Relaxed structures from a DFT study of interstitial H near the interface of amorphous Hf0.5Zr0.5O2 on amorphous SiO2

They can include metastable forms and reference structures, such as a clean host or a free molecule. Learned potentials proposed many of the starting structures, and made any amorphous part.

A periodic cell (HHf20O150Si35Zr20, charge -1), relaxed in r2SCAN:
226
Lattice="11 0 0 0 11 0 0 0 24.4819" pbc="T T T"
O 7.071 3.72 0.081
Hf 8.019 7.356 0.14
Si 8.006 2.387 0.201
Zr 3.293 10.766 0.266
O 0.751 8.707 0.476
O 1.203 3.302 0.573
O 7.028 1.275 0.934
Hf 4.3 7.592 0.941
O 9.314 2.803 1.104
Zr 10.601 4.667 1.177
O 6.219 7.979 1.217
O 1.573 0.273 1.29
Hf 10.785 10.318 1.292
O 9.046 8.747 1.371
O 8.679 5.889 1.534
Zr 7.271 10.109 1.48
O 3.977 0.879 1.909
O 3.4 9.267 1.934
O 9.059 0.167 1.997
Zr 2.225 2.132 2.107
O 0.62 5.931 2.325
O 4.2 3.356 2.522
O 3.409 6.705 2.514
Hf 5.672 1.949 2.752
O 0.216 1.574 3.011
O 7.385 3.013 3.007
O 0.219 9.117 2.968
O 5.854 10.807 2.956
Hf 9.267 1.92 3.135
O 9.806 4.154 3.248
Hf 7.864 4.995 3.254
Hf 1.661 7.657 3.315
O 7.532 9.104 3.282
Zr 9.341 8.255 3.407
O 1.655 3.581 3.451
Zr 3.722 10.472 3.569
Zr 3.938 5.031 3.707
O 5.935 5.479 3.667
O 2.548 1.034 3.974
O 8.202 0.606 4.378
Zr 0.353 5.031 4.402
O 8.353 6.65 4.367
O 10.935 7.153 4.49
O 2.733 8.789 4.574
O 5.335 1.707 4.679
O 2.178 6.018 4.668
Zr 6.717 10.072 4.887
Hf 1.123 2.02 5.037
O 9.999 2.367 5.22
O 9.222 9.103 5.312
O 4.716 10.171 5.273
O 3.87 3.892 5.392
O 7.632 4.418 5.457
O 6.157 8.147 5.508
O 0.298 0.186 5.682
O 4.452 6.301 5.662
Zr 6.502 6.19 5.787
O 1.257 3.906 5.879
Zr 9.215 0.367 6.118
O 10.161 5.343 6.115
Hf 4.139 8.381 6.236
Zr 9.807 7.355 6.313
Hf 4.448 2.207 6.417
O 2.423 1.645 6.658
Zr 9.056 3.639 6.653
Hf 2.748 5.181 6.667
O 7.299 10.656 6.74
O 8.03 6.786 7.142
O 8.381 1.836 7.219
O 0.483 8.054 7.206
Zr 0.889 10.106 7.236
O 2.831 9.743 7.401
O 3.117 7.048 7.515
O 4.879 0.564 7.607
O 5.915 2.906 7.651
O 9.832 10.296 7.784
O 3.429 3.696 7.993
O 5.1 8.732 7.987
O 10.983 3.05 8.059
O 1.254 5.503 8.108
O 5.813 5.78 8.155
Zr 6.762 0.991 8.309
Zr 1.821 2.255 8.588
O 8.757 4.242 8.575
O 0.908 0.447 8.732
Hf 1.656 7.41 8.899
Hf 7.766 6.054 9.046
Hf 4.036 10.342 9.054
Hf 5.083 4.029 9.34
Zr 10.801 4.626 9.316
O 9.761 6.502 9.342
Hf 4.896 7.37 9.458
O 3.333 1.271 9.586
O 8.425 1.143 9.726
O 3.171 8.503 9.728
O 0.414 8.919 9.688
O 6.07 10.463 9.706
Zr 10.094 10.777 9.795
O 6.932 7.612 9.916
O 3.783 5.785 9.992
O 5.948 2.223 10.124
O 1.357 3.495 10.347
O 6.85 4.649 10.274
O 1.054 6.267 10.586
Hf 7.942 2.931 10.659
O 9.037 9.264 10.749
O 9.818 3.681 10.978
Zr 10.398 7.664 11.036
O 3.969 3.639 11.095
O 10.866 0.873 11.188
Zr 7.038 9.385 11.164
O 5.096 8.329 11.37
O 3.874 10.583 11.359
Hf 4.169 1.676 11.493
Hf 2.555 5.073 11.574
Hf 0.252 2.603 11.974
O 8.982 6.615 12.075
Si 4.192 9.311 12.31
O 7.436 10.942 12.296
O 2.36 1.878 12.458
O 7.826 2.496 12.531
O 0.37 7.932 12.704
O 5.431 1.547 12.975
O 0.965 4.329 13.024
H 5.542 6.042 13.004
O 3.285 5.899 13.111
O 7.282 8.22 13.127
O 2.965 8.692 13.137
Si 7.006 1.238 13.16
O 5.292 9.773 13.441
Si 8.393 7.056 13.496
Si 1.801 1.38 13.939
O 0.29 1.919 13.864
O 1.796 10.793 13.996
Si 4.598 6.026 14.182
Si 0.066 7.605 14.252
Si 6.209 8.739 14.306
O 9.627 4.106 14.363
O 7.749 5.88 14.382
O 9.47 7.84 14.441
Si 0.218 4.54 14.495
Si 2.286 9.349 14.467
O 5.055 4.467 14.65
O 7.417 1.035 14.713
O 0.373 6.117 14.73
O 5.411 7.475 14.779
O 2.775 2.003 15.042
O 1.022 8.582 15.1
Si 8.415 4.707 15.283
O 7.125 9.515 15.392
O 3.603 6.244 15.632
O 3.387 9.5 15.624
O 7.23 3.763 15.873
O 0.723 3.881 15.879
Si 7.721 10.961 15.863
Si 5.593 3.87 16.032
O 9.289 0.027 16.298
O 4.95 2.407 16.405
Si 3.395 1.995 16.535
O 9.205 5.322 16.557
O 0.362 1.49 16.999
Si 4.196 6.192 17.116
O 3.074 0.569 17.212
Si 0.923 3.019 17.219
Si 3.389 9.999 17.151
O 6.984 0.312 17.255
O 5.101 4.829 17.262
O 2.524 3.012 17.456
Si 10.048 0.719 17.557
O 5.231 7.36 17.608
O 4.864 9.882 17.695
Si 8.924 5.71 18.086
O 2.426 9.077 18.054
O 3.014 6.429 18.238
O 7.574 6.521 18.185
Si 6.231 10.361 18.3
O 9.194 1.861 18.364
O 0.178 3.553 18.572
O 10.148 6.608 18.617
Si 6.419 7.482 18.675
O 7.02 8.995 18.676
O 10.369 10.596 18.688
O 8.726 4.383 18.982
Si 2.627 7.794 19.035
Si 9.726 3.15 19.2
O 5.976 0.214 19.635
O 1.256 7.539 19.804
Si 10.704 7.235 19.983
O 5.981 7.056 20.192
O 3.696 8.256 20.189
Si 9.919 10.225 20.202
O 9.956 8.624 20.368
O 8.432 10.745 20.551
Si 7.028 0.494 20.807
O 9.714 2.865 20.815
O 7.236 2.08 20.913
O 10.474 6.172 21.198
Si 4.758 7.508 21.154
O 10.93 10.955 21.245
Si 8.382 2.847 21.749
O 3.967 6.26 21.82
O 7.82 4.316 22.109
O 6.349 10.982 22.173
O 5.377 8.514 22.299
Si 0.436 0.347 22.718
O 1.006 1.882 22.724
O 1.041 7.507 22.681
O 5.212 4.204 22.805
Si 10.659 6.594 22.755
O 2.604 4.119 22.9
Si 3.895 5.138 22.998
O 1.73 10.284 23.033
Si 6.109 9.713 23.111
O 8.557 2.058 23.175
Si 6.705 4.627 23.252
O 9.418 7.456 23.262
Si 1.972 2.821 23.647
O 6.783 6.169 23.631
Si 1.594 8.679 23.611
O 10.776 5.361 23.816
O 10.43 0.028 23.913
O 7.478 9.312 23.887
O 3.172 8.604 23.985
O 3.095 1.816 24.257
O 3.938 5.916 24.41
O 5.247 10.24 24.404

A periodic cell (HHf20O150Si35Zr20, charge -1), relaxed in r2SCAN:
226
Lattice="11 0 0 0 11 0 0 0 24.4819" pbc="T T T"
O 7.058 3.672 0.067
Hf 8.05 7.332 0.138
Si 8.033 2.362 0.185
Zr 3.278 10.736 0.249
O 0.754 8.64 0.424
O 1.212 3.262 0.541
O 7.061 1.233 0.903
Hf 4.332 7.592 0.931
O 9.349 2.788 1.065
Zr 10.636 4.67 1.168
O 6.263 7.966 1.242
Hf 10.795 10.234 1.236
O 1.556 0.244 1.275
O 8.722 5.777 1.389
O 9.077 8.688 1.411
Zr 7.331 10.086 1.504
O 3.969 0.849 1.872
O 3.394 9.236 1.924
O 9.134 0.167 1.98
Zr 2.244 2.127 2.088
O 0.616 5.96 2.347
O 4.23 3.315 2.418
O 3.429 6.698 2.49
Hf 5.705 1.917 2.637
O 7.429 2.955 2.928
O 5.872 10.791 2.894
O 0.304 1.653 3.032
O 0.28 9.098 2.957
Hf 9.344 1.927 3.123
Hf 7.862 4.939 3.108
O 9.838 4.159 3.22
Hf 1.723 7.653 3.331
O 7.647 9.21 3.349
O 1.782 3.657 3.409
O 5.928 5.457 3.512
Zr 9.42 8.278 3.502
Zr 3.914 4.964 3.614
Zr 3.73 10.463 3.558
O 2.616 1.069 3.969
O 8.315 6.65 4.151
O 8.322 0.627 4.391
Zr 0.384 5.046 4.411
O 5.462 1.687 4.591
O 10.986 7.152 4.581
O 2.784 8.803 4.575
O 2.238 6.028 4.662
Zr 6.732 10.212 4.868
Hf 1.193 2.054 5.052
O 10.081 2.42 5.207
O 3.953 3.918 5.33
O 7.639 4.439 5.29
O 4.73 10.255 5.264
O 6.205 8.265 5.417
O 9.361 9.041 5.427
Zr 6.59 6.31 5.53
O 0.413 0.214 5.72
O 4.566 6.343 5.682
O 1.341 3.938 5.868
Zr 9.344 0.344 6.138
O 10.182 5.332 6.123
Hf 4.557 2.212 6.306
Hf 4.224 8.445 6.274
Zr 9.945 7.349 6.494
O 2.524 1.684 6.639
Zr 8.976 3.673 6.55
Hf 2.857 5.236 6.651
O 7.407 10.65 6.713
O 7.998 6.733 7.059
O 8.538 1.823 7.219
O 0.636 8.078 7.304
O 2.995 9.866 7.326
Zr 1.053 10.116 7.272
O 6.103 2.934 7.42
O 4.968 0.668 7.605
O 3.212 7.09 7.559
O 9.976 10.309 7.82
O 3.573 3.739 7.926
O 5.2 8.759 7.989
O 0.111 3.006 8.124
O 1.353 5.503 8.097
Zr 6.906 0.994 8.268
O 5.747 5.799 8.377
O 8.839 4.297 8.459
Zr 1.954 2.31 8.553
O 1.12 0.419 8.824
Hf 7.772 6.072 9.027
Hf 1.815 7.344 9.079
Hf 4.123 10.512 9.093
Hf 5.332 3.908 9.155
Zr 10.846 4.65 9.247
O 9.779 6.595 9.162
Hf 4.887 7.463 9.478
O 6.153 10.474 9.622
O 8.535 1.037 9.693
O 3.472 1.471 9.653
O 3.212 8.751 9.668
O 0.501 8.854 9.827
Zr 10.235 10.733 9.838
O 6.217 2.216 9.91
O 6.928 7.617 9.95
O 3.4 6.226 10.129
O 7.042 4.589 10.247
O 1.497 3.475 10.425
O 0.893 6.115 10.599
Hf 8.07 2.839 10.652
O 4.176 3.864 10.797
O 9.092 9.269 10.777
O 9.895 3.713 10.906
Zr 10.395 7.586 11.018
Zr 7.088 9.431 11.072
O 10.679 0.923 11.29
O 5.075 8.466 11.411
O 4.006 10.803 11.362
Hf 2.614 5.049 11.62
Hf 3.905 1.989 11.657
Hf 0.288 2.642 11.953
O 8.866 6.613 11.969
Si 4.171 9.509 12.304
O 7.24 10.966 12.271
O 2.104 1.462 12.479
O 7.844 2.471 12.532
H 3.133 3.497 12.696
O 0.395 7.673 12.712
O 5.367 1.765 12.938
Si 6.901 1.288 13.129
O 0.852 4.361 13.075
O 7.229 8.258 13.088
O 2.831 9.003 13.067
O 3.369 6.063 13.175
Si 8.324 7.059 13.402
O 5.179 9.847 13.565
O 0.15 2.057 13.918
Si 1.54 1.266 14.014
O 7.602 5.881 14.234
Si 6.129 8.74 14.238
Si 0.035 7.431 14.258
O 1.301 10.727 14.332
O 9.437 7.759 14.36
O 9.478 4.106 14.474
Si 0.095 4.419 14.546
Si 4.249 6.15 14.51
O 5.301 7.402 14.524
Si 2.128 9.366 14.492
O 7.285 0.988 14.681
O 4.974 4.704 14.711
O 0.262 5.988 14.885
O 2.659 1.849 15.014
O 1.036 8.363 15.098
Si 8.259 4.812 15.266
O 7.023 9.427 15.4
O 3.272 9.5 15.631
Si 7.582 10.914 15.828
O 7.105 3.827 15.851
O 3.488 6.407 15.943
O 0.58 3.776 15.956
Si 5.492 3.912 16.029
O 4.868 2.431 16.215
O 9.142 10.953 16.3
Si 3.356 1.933 16.464
O 8.863 5.622 16.532
O 0.322 1.331 16.989
O 6.767 0.291 17.174
Si 0.875 2.866 17.234
Si 3.366 9.949 17.17
O 3.239 0.539 17.251
O 4.941 4.718 17.342
Si 4.279 6.205 17.348
O 2.482 2.918 17.407
Si 9.979 0.59 17.536
O 5.582 7.155 17.522
O 4.813 9.624 17.751
Si 8.946 5.698 18.126
O 2.364 9.118 18.127
Si 6.157 10.298 18.271
O 9.147 1.725 18.365
O 3.262 6.59 18.543
O 0.196 3.35 18.631
O 10.313 6.426 18.576
O 7.09 9.018 18.616
O 10.303 10.459 18.652
O 8.748 4.242 18.779
O 7.789 6.552 18.788
Si 6.534 7.502 18.778
Si 9.699 3.023 19.171
Si 2.621 7.933 19.21
O 5.925 0.139 19.619
O 1.23 7.552 19.854
Si 10.695 7.152 19.965
O 5.821 7.22 20.199
Si 9.865 10.12 20.18
O 9.871 8.512 20.308
O 3.571 8.46 20.432
O 8.392 10.675 20.55
Si 6.985 0.425 20.792
O 9.647 2.822 20.788
O 7.186 2.014 20.892
O 10.469 6.104 21.189
O 10.902 10.854 21.204
Si 4.668 7.588 21.258
Si 8.324 2.798 21.729
O 3.914 6.273 21.829
O 7.768 4.269 22.082
O 6.306 10.925 22.161
O 5.389 8.459 22.435
O 1.054 7.476 22.628
Si 0.423 0.29 22.67
O 0.989 1.833 22.678
Si 10.677 6.558 22.737
O 5.189 4.211 22.799
O 2.592 4.09 22.88
Si 3.864 5.131 22.999
O 1.726 10.244 22.992
O 8.541 2.019 23.148
O 9.435 7.425 23.242
Si 6.124 9.702 23.169
Si 6.688 4.606 23.254
Si 1.959 2.775 23.608
O 6.795 6.142 23.645
Si 1.608 8.639 23.567
O 10.836 5.34 23.798
O 7.517 9.321 23.908
O 10.421 10.969 23.867
O 3.18 8.584 23.965
O 3.089 1.765 24.196
O 3.923 5.909 24.41
O 5.254 10.221 24.448

A periodic cell (HHf20O150Si35Zr20, charge +1), relaxed in r2SCAN:
226
Lattice="11 0 0 0 11 0 0 0 24.4819" pbc="T T T"
O 7.06 3.673 0.121
Hf 8.038 7.346 0.123
Si 8.038 2.359 0.202
Zr 3.268 10.709 0.271
O 0.778 8.615 0.463
O 1.209 3.276 0.57
O 7.069 1.22 0.92
Hf 4.334 7.558 0.95
O 9.346 2.787 1.101
Zr 10.636 4.666 1.155
Hf 10.791 10.207 1.249
O 6.255 7.981 1.275
O 1.549 0.221 1.353
O 8.718 5.761 1.359
O 9.063 8.679 1.427
Zr 7.316 10.068 1.509
O 3.964 0.821 1.901
O 9.142 0.152 2.017
O 3.375 9.2 1.952
Zr 2.249 2.122 2.09
O 4.222 3.28 2.44
O 0.582 5.965 2.38
O 3.415 6.661 2.518
Hf 5.703 1.886 2.643
O 5.865 10.771 2.912
O 7.419 2.929 2.955
Hf 7.845 4.914 3.02
O 0.256 9.069 2.99
O 0.299 1.706 3.075
Hf 9.322 1.911 3.132
O 9.805 4.16 3.239
Hf 1.705 7.63 3.324
O 1.81 3.687 3.422
O 7.637 9.195 3.37
O 5.904 5.408 3.496
Zr 9.399 8.259 3.509
Zr 3.854 4.918 3.625
Zr 3.701 10.448 3.558
O 2.631 1.089 4.019
O 8.281 6.599 4.109
O 8.289 0.61 4.415
Zr 0.329 5.044 4.42
O 5.465 1.658 4.612
O 10.939 7.128 4.623
O 2.744 8.78 4.604
O 2.194 6.018 4.692
Zr 6.717 10.187 4.88
Hf 1.157 2.061 5.039
O 10.007 2.42 5.257
O 7.568 4.393 5.335
O 4.711 10.215 5.253
O 3.905 3.888 5.391
Zr 6.554 6.268 5.422
O 6.186 8.238 5.428
O 9.319 9.005 5.465
O 0.346 0.225 5.648
O 4.539 6.306 5.667
O 1.273 3.929 5.88
Zr 9.288 0.392 6.158
O 10.121 5.308 6.178
Hf 4.209 8.394 6.231
Hf 4.487 2.137 6.271
Zr 9.909 7.334 6.505
Zr 8.907 3.675 6.572
Hf 2.788 5.222 6.642
O 2.464 1.666 6.674
O 7.393 10.635 6.758
O 7.924 6.68 7.047
Zr 1.044 10.11 7.143
O 8.42 1.844 7.252
O 0.609 8.089 7.296
O 2.974 9.795 7.277
O 4.947 0.568 7.543
O 5.917 2.888 7.53
O 3.21 7.051 7.572
O 10.022 10.371 7.82
O 3.412 3.761 8.031
O 5.164 8.742 7.994
O 1.264 5.529 8.076
O 0.036 2.974 8.152
Zr 6.816 0.961 8.279
O 5.696 5.672 8.509
Zr 1.869 2.25 8.602
O 8.65 4.196 8.61
O 1.246 0.303 8.777
Hf 7.749 6.076 8.963
Hf 1.751 7.354 9.032
Hf 4.029 10.444 9.001
O 9.734 6.573 9.121
Hf 5.084 3.862 9.194
Zr 10.812 4.641 9.249
Hf 4.85 7.431 9.453
O 3.564 1.478 9.581
O 8.51 0.996 9.72
O 3.169 8.695 9.671
O 6.054 10.501 9.682
O 0.454 8.844 9.825
Zr 10.281 10.687 9.809
O 6.913 7.597 9.911
O 6.167 2.291 10.018
O 3.366 6.158 10.098
O 1.436 3.559 10.382
Hf 8.133 2.784 10.595
O 7.014 4.693 10.561
O 0.859 6.15 10.593
O 9.062 9.265 10.736
O 4.072 3.788 11.042
O 9.881 3.761 10.956
Zr 10.333 7.586 11.012
O 10.965 1.008 11.066
Zr 7.06 9.405 11.072
H 6.869 5.081 11.433
O 5.068 8.4 11.367
O 3.872 10.705 11.381
Hf 4.169 1.775 11.541
Hf 2.532 5.101 11.568
Hf 0.282 2.686 11.976
O 8.838 6.603 12.007
Si 4.143 9.388 12.287
O 7.342 10.89 12.298
O 2.396 1.998 12.475
O 8.014 2.381 12.485
O 0.327 7.792 12.674
O 5.525 1.703 12.938
Si 7.06 1.23 13.144
O 0.98 4.396 13.098
O 3.441 5.923 13.131
O 7.201 8.228 13.099
O 2.883 8.744 13.073
Si 8.321 7.069 13.448
O 5.168 9.798 13.51
O 0.291 1.911 13.83
Si 1.825 1.475 13.954
O 1.992 10.906 14.064
Si 0.023 7.614 14.242
O 7.641 5.874 14.292
Si 6.105 8.717 14.258
O 9.607 4.202 14.365
O 9.415 7.809 14.392
Si 4.276 6.071 14.499
O 5.295 7.357 14.527
Si 2.276 9.388 14.45
Si 0.201 4.605 14.556
O 7.415 0.969 14.695
O 5.038 4.645 14.715
O 0.401 6.178 14.837
O 2.754 2.212 15.022
O 0.915 8.72 14.992
Si 8.36 4.773 15.258
O 6.996 9.434 15.405
O 3.348 9.319 15.654
O 7.187 3.805 15.847
O 0.663 3.88 15.92
O 3.429 6.304 15.878
Si 7.635 10.891 15.863
Si 5.571 3.924 16.077
O 9.191 10.927 16.341
O 4.913 2.467 16.38
Si 3.361 2.022 16.509
O 9.092 5.457 16.518
O 3.053 0.528 17.006
O 0.284 1.449 16.966
Si 3.341 9.957 17.141
O 6.837 0.317 17.194
Si 0.864 2.965 17.233
O 5.048 4.837 17.33
Si 4.171 6.214 17.327
O 2.467 2.949 17.494
Si 9.982 0.667 17.56
O 5.275 7.374 17.57
O 4.767 9.875 17.806
Si 8.898 5.726 18.091
O 2.37 9.09 18.094
O 7.585 6.569 18.317
Si 6.159 10.402 18.32
O 9.125 1.817 18.353
O 3.069 6.482 18.482
O 0.126 3.496 18.579
O 10.17 6.558 18.61
Si 6.413 7.544 18.709
O 6.996 9.057 18.672
O 10.337 10.569 18.7
O 8.676 4.348 18.894
Si 9.66 3.114 19.178
Si 2.577 7.886 19.169
O 5.956 0.274 19.645
O 1.175 7.628 19.857
Si 10.64 7.232 19.989
O 5.883 7.125 20.185
Si 9.87 10.198 20.211
O 3.612 8.361 20.341
O 9.825 8.591 20.349
O 8.41 10.783 20.572
Si 7 0.516 20.835
O 9.663 2.868 20.794
O 7.186 2.103 20.965
O 10.443 6.151 21.191
Si 4.708 7.541 21.218
O 10.928 10.876 21.246
Si 8.364 2.855 21.766
O 3.952 6.254 21.848
O 7.826 4.324 22.165
O 6.322 10.965 22.187
O 5.396 8.483 22.368
O 1.063 7.471 22.643
Si 0.437 0.295 22.709
O 0.999 1.834 22.721
Si 10.681 6.563 22.741
O 5.211 4.188 22.828
O 2.61 4.076 22.902
Si 3.887 5.113 23.014
O 1.737 10.24 23.048
Si 6.111 9.712 23.148
O 8.58 2.048 23.177
Si 6.695 4.61 23.299
O 9.447 7.43 23.268
Si 1.965 2.78 23.638
Si 1.621 8.619 23.594
O 6.75 6.15 23.697
O 10.844 5.337 23.797
O 7.494 9.315 23.913
O 10.43 10.965 23.903
O 3.195 8.559 23.988
O 3.066 1.766 24.279
O 3.927 5.883 24.434
O 5.235 10.218 24.437

A periodic cell (HHf20O150Si35Zr20, net moment 1 μB), relaxed in r2SCAN:
226
Lattice="11 0 0 0 11 0 0 0 24.4819" pbc="T T T"
O 6.994 3.707 0.087
Hf 8 7.36 0.145
Si 7.954 2.389 0.21
Zr 3.248 10.78 0.256
O 0.689 8.705 0.461
O 1.178 3.279 0.563
O 7 1.265 0.949
Hf 4.291 7.618 0.927
O 9.274 2.809 1.092
Zr 10.596 4.66 1.178
O 6.216 7.996 1.247
O 1.552 0.274 1.308
Hf 10.76 10.319 1.296
O 9.018 8.736 1.403
O 8.67 5.836 1.454
Zr 7.253 10.111 1.502
O 3.951 0.885 1.9
O 9.049 0.17 2.031
O 3.345 9.251 1.955
Zr 2.208 2.151 2.11
O 0.592 5.963 2.323
O 4.186 3.357 2.51
O 3.417 6.708 2.495
Hf 5.652 1.958 2.758
O 0.216 1.632 3.005
O 7.373 3.006 3.005
O 0.228 9.129 2.966
O 5.844 10.822 2.954
Hf 9.262 1.933 3.138
O 9.793 4.159 3.24
Hf 7.852 4.997 3.167
Hf 1.688 7.679 3.29
O 7.549 9.163 3.338
O 1.65 3.619 3.428
Zr 9.354 8.299 3.455
O 5.938 5.487 3.602
Zr 3.715 10.487 3.557
Zr 3.941 5.041 3.694
O 2.57 1.074 4.012
O 8.344 6.65 4.274
O 8.218 0.651 4.433
Zr 0.345 5.067 4.374
O 10.962 7.189 4.515
O 2.189 6.039 4.647
O 2.727 8.802 4.593
O 5.315 1.691 4.691
Zr 6.725 10.147 4.902
Hf 1.117 2.074 5.032
O 9.978 2.393 5.249
O 4.729 10.162 5.237
O 3.799 3.846 5.353
O 7.589 4.423 5.421
O 9.284 9.107 5.383
O 0.267 0.216 5.489
O 6.203 8.193 5.525
O 4.5 6.267 5.608
Zr 6.556 6.229 5.715
O 1.223 3.938 5.863
O 10.122 5.351 6.057
Zr 9.249 0.426 6.173
Hf 4.212 8.361 6.203
Zr 9.924 7.378 6.344
Hf 4.354 2.173 6.414
Zr 8.989 3.676 6.603
Hf 2.747 5.163 6.639
O 2.286 1.563 6.762
O 7.382 10.681 6.768
Zr 1.122 10.212 6.961
O 8.084 6.898 7.078
O 0.592 8.196 7.2
O 2.978 9.677 7.208
O 8.488 1.857 7.417
O 5.88 2.915 7.532
O 3.237 7.015 7.54
O 4.904 0.555 7.572
O 10.22 10.489 7.788
O 3.431 3.756 7.988
O 1.19 5.586 7.977
O 5.144 8.865 8.021
O 0.09 3.038 8.129
O 5.908 5.846 8.073
Zr 6.771 0.971 8.332
O 8.817 4.459 8.43
O 1.586 0.015 8.82
Hf 1.692 7.415 8.839
Zr 1.677 2.058 8.901
Hf 7.862 6.213 8.978
Hf 3.813 10.433 8.987
Hf 5.19 4.101 9.112
Zr 10.824 4.674 9.25
O 9.861 6.629 9.267
Hf 4.955 7.48 9.413
O 3.558 1.502 9.588
O 8.258 10.945 9.556
O 7.054 7.87 9.742
O 3.182 8.522 9.689
O 0.491 8.813 9.833
Zr 10.323 10.541 9.787
O 3.854 5.82 9.949
O 6.467 2.499 9.953
O 5.746 10.928 9.964
O 0.061 1.3 10.432
O 6.765 5.05 10.354
O 1.324 3.557 10.529
O 1.154 6.172 10.482
Zr 7.268 9.645 10.824
O 4.24 3.595 10.938
O 9.557 3.914 10.872
Zr 10.495 7.525 11.098
O 9.333 9.231 11.098
Hf 4.611 1.57 11.309
Hf 7.613 3.499 11.274
O 5.172 8.457 11.261
O 3.666 10.616 11.33
Hf 2.749 4.963 11.362
Hf 10.834 2.645 11.962
O 8.91 6.502 11.954
Si 4.149 9.338 12.182
O 7.478 10.84 12.392
O 8.84 2.127 12.534
O 6.357 2.202 12.538
O 3.175 1.875 12.621
O 0.532 7.361 12.743
H 7.224 4.759 13.018
O 3.408 5.789 13.047
O 7.272 8.215 12.993
O 2.991 8.566 13.043
Si 7.574 1.242 13.116
O 0.643 4.087 13.246
O 0.603 1.402 13.27
Si 8.362 7.061 13.339
O 5.175 9.833 13.393
Si 2.137 1.312 13.721
Si 6.134 8.72 14.076
O 2.36 10.777 14.096
O 7.613 5.835 14.176
Si 0.107 7.422 14.278
O 5.3 7.352 14.322
O 9.491 7.701 14.313
Si 4.275 6.072 14.381
Si 2.407 9.229 14.422
O 7.543 1.02 14.711
O 9.454 4.131 14.664
Si 0.075 4.46 14.723
O 5.048 4.661 14.659
O 0.986 8.62 14.909
O 0.366 6.022 15.03
O 2.488 2.159 15.052
O 6.988 9.424 15.266
Si 8.214 4.862 15.382
O 3.398 9.092 15.702
O 3.487 6.348 15.793
Si 7.596 10.843 15.823
O 7.078 3.858 15.938
Si 5.451 3.906 16.039
O 0.513 3.711 16.078
O 4.832 2.424 16.195
Si 3.303 1.936 16.417
O 9.111 10.795 16.41
O 8.728 5.808 16.569
O 3.223 0.415 16.894
O 0.267 1.242 17.029
O 6.66 0.231 17.078
Si 3.352 9.848 17.126
Si 4.223 6.239 17.248
Si 0.852 2.751 17.321
O 4.839 4.729 17.305
O 5.556 7.152 17.434
O 2.458 2.761 17.528
Si 9.94 0.506 17.614
O 4.725 9.619 17.903
O 2.258 9.177 18.111
Si 8.849 5.721 18.177
Si 6.126 10.283 18.261
O 9.09 1.661 18.403
O 3.196 6.683 18.41
O 7.073 8.993 18.549
O 10.197 6.461 18.627
O 0.174 3.242 18.71
O 8.742 4.198 18.665
Si 6.453 7.499 18.744
O 10.277 10.408 18.748
O 7.647 6.469 18.882
Si 9.645 2.981 19.181
Si 2.538 7.973 19.171
O 5.953 0.166 19.581
O 1.169 7.527 19.817
Si 10.641 7.152 20.015
O 5.687 7.296 20.143
Si 9.817 10.106 20.273
O 3.451 8.486 20.425
O 9.831 8.5 20.421
O 8.341 10.658 20.622
Si 6.942 0.436 20.813
O 9.561 2.854 20.799
O 7.125 2.025 20.917
O 10.455 6.088 21.228
Si 4.563 7.629 21.241
O 10.842 10.875 21.273
Si 8.251 2.822 21.755
O 3.841 6.296 21.808
O 7.702 4.297 22.097
O 6.205 10.937 22.152
O 5.3 8.478 22.428
Si 0.375 0.34 22.722
O 0.945 1.876 22.696
O 1.005 7.512 22.667
O 5.13 4.248 22.802
Si 10.642 6.572 22.769
O 2.535 4.126 22.89
Si 3.805 5.168 22.991
O 1.675 10.292 23.035
O 8.467 2.044 23.174
Si 6.058 9.71 23.164
Si 6.625 4.636 23.271
O 9.391 7.43 23.259
Si 1.923 2.809 23.621
Si 1.545 8.686 23.606
O 6.739 6.172 23.663
O 10.79 5.351 23.827
O 10.382 0.052 23.933
O 7.457 9.334 23.89
O 3.121 8.631 23.994
O 3.056 1.798 24.206
O 3.867 5.955 24.396
O 5.218 10.228 24.471
